Relaxed crystal structures

Sc4Bi2O (I4/mmm), relaxed in r2SCAN:
{"group": "I4/mmm", "cell": {"a": 4.22, "c": 16.584}, "sites": [["Sc", "4c", 0, 0.5, 0], ["Sc", "4e", 0, 0, 0.1813], ["Bi", "4e", 0, 0, 0.3619], ["O", "2a", 0, 0, 0]]}

La4Bi2O (I4/mmm), relaxed in r2SCAN:
{"group": "I4/mmm", "cell": {"a": 4.814, "c": 18.223}, "sites": [["La", "4c", 0, 0.5, 0], ["La", "4e", 0, 0, 0.177], ["Bi", "4e", 0, 0, 0.361], ["O", "2a", 0, 0, 0]]}

La4Pb2O (I4/mmm), relaxed in r2SCAN:
{"group": "I4/mmm", "cell": {"a": 4.864, "c": 18.056}, "sites": [["La", "4c", 0, 0.5, 0], ["La", "4e", 0, 0, 0.1764], ["Pb", "4e", 0, 0, 0.3615], ["O", "2a", 0, 0, 0]]}

Cs4Rb2O (P21/m), relaxed in r2SCAN:
{"group": "P2_1/m", "cell": {"a": 9.484, "b": 9.215, "c": 14.445, "beta": 90.31}, "sites": [["Cs", "2e", -0.0589, 0.25, 0.2336], ["Cs", "2e", 0.3664, 0.25, 0.3451], ["Cs", "4f", 0.2635, 0.0167, 0.0931], ["Rb", "2e", 0.306, 0.25, 0.7072], ["Rb", "2e", 0.8334, 0.25, 0.5609], ["O", "2e", 0.2108, 0.25, 0.1904]]}

Cs2Rb4O (I4/mmm), relaxed in r2SCAN:
{"group": "I4/mmm", "cell": {"a": 5.724, "c": 32.542}, "sites": [["Cs", "4e", 0, 0, 0.3119], ["Rb", "4c", 0, 0.5, 0], ["Rb", "4e", 0, 0, 0.0825], ["O", "2a", 0, 0, 0]]}
